Relaxed structures: Pm-3m PbTiO3(100) on Fm-3m SnF3(100)

5 cells of PbTiO3(100) on 2 of SnF3(100), with [02-1] along [001]; the film is strained by −1.2% and −1.2% in the plane and +1.2% along its normal. The learned potential PET-MAD placed the film on the substrate, for up to three pairs of terminations. DFT then relaxed up to 6 Å on each side of the interface, with the rest of the substrate held and the rest of the film rigid, and the same atoms of each slab alone.

The interface (60 F, 75 O, 25 Pb, 20 Sn and 25 Ti atoms), relaxed in r2SCAN+rVV10:
205
Lattice="6.1395 6.1395 0 -6.1395 6.1395 0 0 0 53.76" pbc="T T F"
F -0.054 0.199 7.399
F -0.054 6.338 7.399
F 1.417 4.397 9.019
F 1.417 10.536 9.019
F -1.433 4.386 9.055
Sn -3.058 8.767 9.082
Sn 3.081 8.767 9.082
F -1.433 10.525 9.055
Sn -0.009 5.793 9.228
Sn -0.009 11.933 9.228
F -4.74 7.167 9.691
F -1.421 7.159 9.728
F 1.4 7.167 9.691
F 4.718 7.159 9.728
F 0.011 5.295 11.15
F -3.071 9.187 11.225
F 3.069 9.187 11.225
F 0.011 11.434 11.15
Sn 0 0 13.254
F -1.668 1.667 13.254
F 1.668 1.667 13.254
Sn -3.07 3.07 13.254
Sn 3.07 3.07 13.254
F -4.472 4.472 13.254
F -1.667 4.472 13.254
F 1.667 4.472 13.254
F 4.472 4.472 13.254
Sn 0 6.14 13.254
F -1.667 7.807 13.254
F 1.667 7.807 13.254
F -3.07 3.07 15.237
F 3.07 3.07 15.237
F 0 0 15.612
F 0 6.14 15.612
Sn 0 0 17.595
F -1.402 1.402 17.595
F 1.402 1.402 17.595
Sn -3.07 3.07 17.595
Sn 3.07 3.07 17.595
F -4.737 4.737 17.595
F -1.402 4.737 17.595
F 1.402 4.737 17.595
F 4.737 4.737 17.595
Sn 0 6.14 17.595
F -1.402 7.542 17.595
F 1.402 7.542 17.595
F 0 0 19.578
F 0 6.14 19.578
F -3.07 3.07 19.953
F 3.07 3.07 19.953
Sn 0 0 21.936
F -1.667 1.667 21.936
F 1.667 1.667 21.936
Sn -3.07 3.07 21.936
Sn 3.07 3.07 21.936
F -4.472 4.472 21.936
F -1.667 4.472 21.936
F 1.667 4.472 21.936
F 4.472 4.472 21.936
Sn 0 6.14 21.936
F -1.667 7.807 21.936
F 1.667 7.807 21.936
F -2.913 9.241 23.921
F 2.998 9.214 23.917
F 3.757 6.291 24.036
F 0.365 5.228 24.341
F 0.136 11.205 24.305
F -0.06 1.714 24.574
F -1.244 7.092 25.137
Sn 5.165 6.343 25.33
F 1.563 7.33 25.545
Sn -2.445 8.742 26.037
Sn 0.176 5.995 26.115
Sn 2.125 9.346 26.129
F 4.311 4.804 26.246
F -0.162 9.046 26.467
F -1.232 4.613 26.589
F -5.533 6.253 26.642
F 4.043 7.54 26.597
F 1.614 4.632 26.653
O -0.5 6.733 27.878
O 1.823 8.249 28.146
O 1.649 2.057 28.498
O -3.232 5.752 28.452
Ti -0.17 8.865 28.526
O -1.972 9.226 28.468
Ti 2.111 3.973 28.636
Ti -1.55 5.048 28.591
Ti -5.096 6.46 28.576
Ti 3.482 7.502 28.631
O -1.993 3.27 28.733
O 2.942 5.697 28.684
O 0.468 10.574 28.691
O -0.77 0.788 28.83
O 0.421 4.453 28.892
Pb 4.712 5.122 30.377
O -0.108 8.556 30.398
Pb 2.191 10.07 30.44
Pb -0.274 2.659 30.452
O 2.388 3.798 30.512
O -1.453 5.308 30.489
O -4.932 6.34 30.517
O 3.384 7.579 30.521
Pb -2.703 7.652 30.46
Pb 0.962 6.314 30.594
O 0.464 4.493 32.446
O 0.478 10.589 32.437
O 1.703 2.015 32.535
O -1.985 3.258 32.477
Ti 2.257 3.893 32.515
Ti -1.464 5.134 32.511
O 2.92 5.696 32.51
Ti -5.115 6.361 32.494
O 5.357 6.915 32.467
Ti 3.47 7.577 32.505
Ti -0.2 8.797 32.535
O -1.988 9.358 32.504
O -3.235 5.702 32.572
O -0.738 6.923 32.553
O 1.673 8.146 32.553
Pb -0.176 2.647 34.47
Pb -3.86 3.875 34.47
O 2.279 3.875 34.47
O -1.404 5.103 34.47
Pb 4.735 5.103 34.47
O -5.088 6.331 34.47
Pb 1.051 6.331 34.47
Pb -2.632 7.559 34.47
O 3.507 7.559 34.47
O -0.177 8.787 34.47
O -0.79 0.806 36.458
O 1.665 2.034 36.458
O -2.018 3.261 36.458
Ti 2.279 3.875 36.458
O 0.438 4.489 36.458
Ti -1.404 5.103 36.458
O -3.246 5.717 36.458
O 2.893 5.717 36.458
Ti -5.088 6.331 36.458
O -0.79 6.945 36.458
Ti 3.507 7.559 36.458
O 1.665 8.173 36.458
Ti -0.177 8.787 36.458
O -2.018 9.401 36.458
O 0.437 10.629 36.458
Pb -0.176 2.647 38.446
Pb -3.86 3.875 38.446
O 2.279 3.875 38.446
O -1.404 5.103 38.446
Pb 4.735 5.103 38.446
O -5.088 6.331 38.446
Pb 1.051 6.331 38.446
Pb -2.632 7.559 38.446
O 3.507 7.559 38.446
O -0.177 8.787 38.446
O -0.79 0.806 40.434
O 1.665 2.034 40.434
O -2.018 3.261 40.434
Ti 2.279 3.875 40.434
O 0.438 4.489 40.434
Ti -1.404 5.103 40.434
O -3.246 5.717 40.434
O 2.893 5.717 40.434
Ti -5.088 6.331 40.434
O -0.79 6.945 40.434
Ti 3.507 7.559 40.434
O 1.665 8.173 40.434
Ti -0.177 8.787 40.434
O -2.018 9.401 40.434
O 0.437 10.629 40.434
Pb 0.009 2.706 42.383
Pb -3.675 3.934 42.383
O 2.203 3.853 42.412
O -1.481 5.081 42.412
Pb 4.921 5.162 42.383
O -5.164 6.309 42.412
Pb 1.237 6.39 42.383
O 3.431 7.537 42.412
Pb -2.447 7.618 42.383
O -0.253 8.765 42.412
O 1.545 2.048 44.443
O -2.139 3.276 44.443
O 0.376 4.408 44.422
O -3.308 5.636 44.422
O 2.773 5.732 44.443
O 5.288 6.863 44.422
O -0.911 6.96 44.443
O 1.604 8.091 44.422
O -2.08 9.319 44.422
O 0.317 10.644 44.443
Ti 2.384 3.899 44.46
Ti -1.3 5.127 44.46
Ti -4.983 6.355 44.46
Ti 3.612 7.583 44.46
Ti -0.072 8.811 44.46
Pb 0.198 2.705 46.319
Pb -3.485 3.933 46.319
O 2.166 3.875 46.343
O -1.518 5.103 46.343
Pb 5.11 5.16 46.319
O -5.202 6.331 46.343
Pb 1.426 6.388 46.319
Pb -2.257 7.616 46.319
O 3.394 7.559 46.343
O -0.29 8.787 46.343

The strained slab of Pm-3m PbTiO3(100) alone (75 O, 25 Pb and 25 Ti atoms), relaxed in r2SCAN+rVV10:
125
Lattice="6.1395 6.1395 0 -6.1395 6.1395 0 0 0 32" pbc="T T F"
O -0.723 6.905 7.047
O 1.739 1.994 7.121
O 0.482 4.421 7.115
O -3.196 5.641 7.109
O 2.982 5.661 7.094
O 1.723 8.131 7.115
O -0.717 0.752 7.169
O -1.954 3.201 7.186
O -1.962 9.354 7.16
O 0.497 10.57 7.19
Ti 2.272 3.941 7.28
Ti -1.371 5.202 7.269
Ti -5.039 6.403 7.279
Ti 3.468 7.587 7.278
Ti -0.197 8.795 7.283
Pb -0.214 2.705 8.87
Pb -3.85 3.937 8.852
Pb 4.768 5.162 8.861
O 2.323 3.852 9.109
O -1.335 5.128 9.102
O -4.995 6.318 9.116
O 3.526 7.492 9.115
Pb -2.655 7.659 9.103
O -0.131 8.688 9.115
Pb 1.043 6.402 9.176
O -0.747 0.77 11.14
O 1.739 2.002 11.133
O -1.961 3.234 11.127
O 0.487 4.467 11.128
O -3.194 5.7 11.144
O 2.943 5.687 11.143
Ti -5.091 6.379 11.149
O -0.718 6.908 11.129
O 1.703 8.109 11.128
O -1.976 9.344 11.118
O 0.503 10.598 11.133
Ti 2.282 3.927 11.162
Ti -1.416 5.139 11.159
Ti 3.53 7.607 11.15
Ti -0.16 8.852 11.163
Pb -0.143 2.648 13.094
Pb -3.827 3.876 13.094
O 2.313 3.876 13.094
O -1.371 5.104 13.094
Pb 4.769 5.104 13.094
O -5.055 6.332 13.094
Pb 1.085 6.332 13.094
Pb -2.599 7.56 13.094
O 3.541 7.56 13.094
O -0.143 8.788 13.094
O -0.757 0.807 15.082
O 1.699 2.034 15.082
O -1.985 3.262 15.082
Ti 2.313 3.876 15.082
O 0.471 4.49 15.082
Ti -1.371 5.104 15.082
O -3.213 5.718 15.082
O 2.927 5.718 15.082
Ti -5.055 6.332 15.082
O -0.757 6.946 15.082
Ti 3.541 7.56 15.082
O 1.699 8.174 15.082
Ti -0.143 8.788 15.082
O -1.985 9.402 15.082
O 0.471 10.63 15.082
Pb -0.143 2.648 17.07
Pb -3.827 3.876 17.07
O 2.313 3.876 17.07
O -1.371 5.104 17.07
Pb 4.769 5.104 17.07
O -5.055 6.332 17.07
Pb 1.085 6.332 17.07
Pb -2.599 7.56 17.07
O 3.541 7.56 17.07
O -0.143 8.788 17.07
O -0.757 0.807 19.058
O 1.699 2.034 19.058
O -1.985 3.262 19.058
Ti 2.313 3.876 19.058
O 0.471 4.49 19.058
Ti -1.371 5.104 19.058
O -3.213 5.718 19.058
O 2.927 5.718 19.058
Ti -5.055 6.332 19.058
O -0.757 6.946 19.058
Ti 3.541 7.56 19.058
O 1.699 8.174 19.058
Ti -0.143 8.788 19.058
O -1.985 9.402 19.058
O 0.471 10.63 19.058
Pb 0.042 2.707 21.007
Pb -3.641 3.935 21.007
O 2.237 3.854 21.036
O -1.447 5.082 21.036
Pb 4.954 5.163 21.007
O -5.131 6.31 21.036
Pb 1.27 6.391 21.007
O 3.465 7.538 21.036
Pb -2.413 7.619 21.007
O -0.219 8.766 21.036
O 0.41 4.409 23.046
O -3.274 5.637 23.046
O 5.321 6.864 23.046
O 1.637 8.092 23.046
O -2.046 9.32 23.046
O 1.578 2.049 23.067
O -2.105 3.277 23.067
Ti 2.417 3.9 23.084
Ti -1.266 5.128 23.084
O 2.806 5.733 23.067
Ti -4.95 6.356 23.084
O -0.877 6.961 23.067
Ti 3.645 7.584 23.084
Ti -0.038 8.812 23.084
O 0.35 10.645 23.067
Pb 0.232 2.706 24.943
Pb -3.452 3.934 24.943
Pb 5.144 5.161 24.943
Pb 1.46 6.389 24.943
Pb -2.224 7.617 24.943
O 2.199 3.876 24.967
O -1.484 5.104 24.967
O -5.168 6.332 24.967
O 3.427 7.56 24.967
O -0.257 8.788 24.967

The interface (60 F, 75 O, 25 Pb, 20 Sn and 25 Ti atoms), relaxed in r2SCAN+rVV10:
205
Lattice="6.1395 6.1395 0 -6.1395 6.1395 0 0 0 53.76" pbc="T T F"
F -0.054 0.199 6.783
F -0.054 6.338 6.783
F -1.433 4.386 8.439
F 1.417 4.397 8.403
F -1.433 10.525 8.439
F 1.417 10.536 8.403
Sn -3.058 8.767 8.466
Sn 3.081 8.767 8.466
Sn -0.009 5.793 8.612
Sn -0.009 11.933 8.612
F -4.74 7.167 9.075
F -1.421 7.159 9.112
F 1.4 7.167 9.075
F 4.718 7.159 9.112
F 0.011 5.295 10.534
F 0.011 11.434 10.534
F -3.071 9.187 10.609
F 3.069 9.187 10.609
Sn 0 0 12.638
F -1.668 1.667 12.638
F 1.668 1.667 12.638
Sn -3.07 3.07 12.638
Sn 3.07 3.07 12.638
F -4.472 4.472 12.638
F -1.667 4.472 12.638
F 1.667 4.472 12.638
F 4.472 4.472 12.638
Sn 0 6.14 12.638
F -1.667 7.807 12.638
F 1.667 7.807 12.638
F -3.07 3.07 14.621
F 3.07 3.07 14.621
F 0 0 14.996
F 0 6.14 14.996
Sn 0 0 16.979
F -1.402 1.402 16.979
F 1.402 1.402 16.979
Sn -3.07 3.07 16.979
Sn 3.07 3.07 16.979
F -4.737 4.737 16.979
F -1.402 4.737 16.979
F 1.402 4.737 16.979
F 4.737 4.737 16.979
Sn 0 6.14 16.979
F -1.402 7.542 16.979
F 1.402 7.542 16.979
F 0 0 18.962
F 0 6.14 18.962
F -3.07 3.07 19.337
F 3.07 3.07 19.337
Sn 0 0 21.32
F -1.667 1.667 21.32
F 1.667 1.667 21.32
Sn -3.07 3.07 21.32
Sn 3.07 3.07 21.32
F -4.472 4.472 21.32
F -1.667 4.472 21.32
F 1.667 4.472 21.32
F 4.472 4.472 21.32
Sn 0 6.14 21.32
F -1.667 7.807 21.32
F 1.667 7.807 21.32
F 2.97 2.972 23.314
F -2.998 3.195 23.313
F -0.134 0.927 23.52
F -0.924 6.25 23.54
F 4.167 5.084 24.179
F 1.078 8.041 24.17
F 1.295 5.352 24.947
F 0.65 10.95 24.962
Sn 5.466 6.269 25.227
Sn -0.09 6.743 25.244
F 3.905 7.535 25.371
F -1.288 8.369 25.426
Sn 3.09 3.689 25.469
Sn 2.387 9.21 25.452
F 0.505 1.227 26.263
F -1.271 5.693 26.32
F 4.582 5.168 26.623
F 1.109 7.551 26.605
Pb 1.109 2.517 29.034
O 0.467 5.108 29.041
O -0.834 1.317 29.068
Pb -2.48 4.051 29.104
O -3.284 6.335 29.07
Pb 2.414 6.468 29.051
Pb -1.308 7.561 29.096
O 1.71 8.801 29.067
O -2.064 9.96 29.074
Pb -0.097 11.238 29.087
O -0.215 3.227 30.911
Ti 0.245 5.088 30.881
O -1.475 5.739 30.942
Ti -1.036 1.413 30.991
O -3.846 4.469 30.982
O 4.725 5.67 30.988
Ti -3.476 6.349 31.015
O 1.049 6.925 30.956
O -5.16 7.008 30.988
O -2.617 8.129 30.997
O 3.417 8.175 31.028
Ti 1.45 8.803 30.954
O -0.247 9.442 30.987
Ti -2.263 10.011 30.955
O 2.187 4.501 31.054
O -0.847 1.425 33
Pb 1.369 2.687 33.038
Pb -2.29 3.874 33.045
O 0.358 5.093 33.011
O -3.297 6.319 32.999
Pb 2.575 6.321 33.02
Pb -1.054 7.552 33.035
O 1.592 8.791 33.006
O -2.067 9.999 33.015
Pb 0.128 11.209 33.046
Ti -0.923 1.415 34.981
O -0.309 3.257 34.981
O -3.992 4.485 34.981
O 2.147 4.485 34.981
Ti 0.305 5.099 34.981
O -1.536 5.713 34.981
O 4.603 5.713 34.981
Ti -3.378 6.327 34.981
O -5.22 6.941 34.981
O 0.919 6.941 34.981
O -2.764 8.168 34.981
O 3.375 8.168 34.981
Ti 1.533 8.782 34.981
O -0.309 9.396 34.981
Ti -2.15 10.01 34.981
O -0.923 1.415 36.969
Pb 1.533 2.643 36.969
Pb -2.151 3.871 36.969
O 0.305 5.099 36.969
O -3.378 6.327 36.969
Pb 2.761 6.327 36.969
Pb -0.923 7.554 36.969
O 1.533 8.782 36.969
O -2.15 10.01 36.969
Pb 0.305 11.238 36.969
Ti -0.923 1.415 38.957
O -0.309 3.257 38.957
O -3.992 4.485 38.957
O 2.147 4.485 38.957
Ti 0.305 5.099 38.957
O -1.536 5.713 38.957
O 4.603 5.713 38.957
Ti -3.378 6.327 38.957
O -5.22 6.941 38.957
O 0.919 6.941 38.957
O -2.764 8.168 38.957
O 3.375 8.168 38.957
Ti 1.533 8.782 38.957
O -0.309 9.396 38.957
Ti -2.15 10.01 38.957
O -0.923 1.415 40.945
Pb 1.533 2.643 40.945
Pb -2.151 3.871 40.945
O 0.305 5.099 40.945
O -3.378 6.327 40.945
Pb 2.761 6.327 40.945
Pb -0.923 7.554 40.945
O 1.533 8.782 40.945
O -2.15 10.01 40.945
Pb 0.305 11.238 40.945
Ti -0.977 1.42 42.877
O -0.248 3.244 42.903
O -3.932 4.472 42.903
O 2.183 4.483 42.9
Ti 0.251 5.104 42.877
O -1.501 5.711 42.9
O 4.663 5.7 42.903
Ti -3.433 6.332 42.877
O -5.184 6.939 42.9
O 0.979 6.928 42.903
O -2.704 8.156 42.903
O 3.411 8.167 42.9
Ti 1.479 8.788 42.877
O -0.273 9.395 42.9
Ti -2.205 10.016 42.877
O -0.87 1.404 44.915
O 0.358 5.088 44.915
O -3.326 6.316 44.915
O 1.586 8.771 44.915
O -2.098 9.999 44.915
Pb 1.411 2.675 45.041
Pb -2.273 3.903 45.041
Pb 2.639 6.359 45.041
Pb -1.045 7.587 45.041
Pb 0.183 11.271 45.041
Ti -0.995 1.436 46.752
Ti 0.233 5.12 46.752
Ti -3.45 6.348 46.752
Ti 1.461 8.804 46.752
Ti -2.223 10.032 46.752
O -0.241 3.238 46.887
O -3.924 4.466 46.887
O 2.198 4.473 46.918
O -1.485 5.701 46.918
O 4.671 5.694 46.887
O -5.169 6.929 46.918
O 0.987 6.922 46.887
O -2.696 8.15 46.887
O 3.426 8.156 46.918
O -0.257 9.384 46.918

The strained slab of Pm-3m PbTiO3(100) alone (75 O, 25 Pb and 25 Ti atoms), relaxed in r2SCAN+rVV10:
125
Lattice="6.1395 6.1395 0 -6.1395 6.1395 0 0 0 32" pbc="T T F"
O -0.866 1.532 7.076
Pb 1.336 2.312 7.084
Pb -2.348 3.54 7.084
O 0.362 5.216 7.076
Pb 2.564 5.995 7.084
O -3.322 6.444 7.076
Pb -1.12 7.223 7.084
O 1.59 8.9 7.076
O -2.094 10.128 7.076
Pb 0.108 10.907 7.084
Ti -0.975 1.341 8.966
O -0.239 3.283 9.009
O -3.923 4.511 9.009
O 2.206 4.611 8.975
Ti 0.253 5.024 8.966
O 4.673 5.738 9.009
O -1.478 5.839 8.975
Ti -3.43 6.252 8.966
O 0.989 6.966 9.009
O -5.161 7.066 8.974
O -2.695 8.194 9.009
O 3.434 8.294 8.975
Ti 1.481 8.708 8.966
O -0.25 9.522 8.975
Ti -2.202 9.936 8.966
O -0.873 1.48 11.013
Pb 1.433 2.526 11.043
Pb -2.251 3.753 11.043
O 0.355 5.164 11.013
Pb 2.661 6.209 11.043
O -3.329 6.392 11.013
Pb -1.023 7.437 11.043
O 1.583 8.848 11.013
O -2.101 10.075 11.013
Pb 0.205 11.121 11.043
Ti -0.918 1.425 12.987
O -0.304 3.267 12.987
O -3.987 4.495 12.987
O 2.152 4.495 12.987
Ti 0.31 5.109 12.987
O -1.532 5.723 12.987
O 4.608 5.723 12.987
Ti -3.373 6.337 12.987
O -5.215 6.951 12.987
O 0.924 6.951 12.987
O -2.759 8.179 12.987
O 3.38 8.179 12.987
Ti 1.538 8.793 12.987
O -0.304 9.407 12.987
Ti -2.146 10.021 12.987
O -0.918 1.425 14.975
Pb 1.538 2.653 14.975
Pb -2.146 3.881 14.975
O 0.31 5.109 14.975
O -3.373 6.337 14.975
Pb 2.766 6.337 14.975
Pb -0.918 7.565 14.975
O 1.538 8.793 14.975
O -2.146 10.021 14.975
Pb 0.31 11.249 14.975
Ti -0.918 1.425 16.963
O -0.304 3.267 16.963
O -3.987 4.495 16.963
O 2.152 4.495 16.963
Ti 0.31 5.109 16.963
O -1.532 5.723 16.963
O 4.608 5.723 16.963
Ti -3.373 6.337 16.963
O -5.215 6.951 16.963
O 0.924 6.951 16.963
O -2.759 8.179 16.963
O 3.38 8.179 16.963
Ti 1.538 8.793 16.963
O -0.304 9.407 16.963
Ti -2.146 10.021 16.963
O -0.918 1.425 18.951
Pb 1.538 2.653 18.951
Pb -2.146 3.881 18.951
O 0.31 5.109 18.951
O -3.373 6.337 18.951
Pb 2.766 6.337 18.951
Pb -0.918 7.565 18.951
O 1.538 8.793 18.951
O -2.146 10.021 18.951
Pb 0.31 11.249 18.951
Ti -0.972 1.431 20.883
O -0.243 3.255 20.909
O -3.927 4.483 20.909
O 2.188 4.494 20.906
Ti 0.256 5.115 20.883
O -1.496 5.721 20.906
O 4.668 5.71 20.909
Ti -3.428 6.343 20.883
O -5.179 6.949 20.906
O 0.984 6.938 20.909
O -2.699 8.166 20.909
O 3.416 8.177 20.906
Ti 1.484 8.798 20.883
O -0.268 9.405 20.906
Ti -2.2 10.026 20.883
O -0.865 1.415 22.921
O 0.363 5.098 22.921
O -3.321 6.326 22.921
O 1.591 8.782 22.921
O -2.093 10.01 22.921
Pb 1.416 2.686 23.047
Pb -2.268 3.914 23.047
Pb 2.643 6.37 23.047
Pb -1.04 7.598 23.047
Pb 0.188 11.281 23.047
Ti -0.99 1.447 24.758
Ti 0.238 5.131 24.758
Ti -3.446 6.359 24.758
Ti 1.466 8.815 24.758
Ti -2.218 10.042 24.758
O -0.236 3.249 24.893
O -3.919 4.477 24.893
O 2.203 4.483 24.923
O -1.48 5.711 24.923
O 4.676 5.705 24.893
O -5.164 6.939 24.923
O 0.992 6.932 24.893
O -2.691 8.16 24.893
O 3.431 8.167 24.923
O -0.252 9.395 24.923
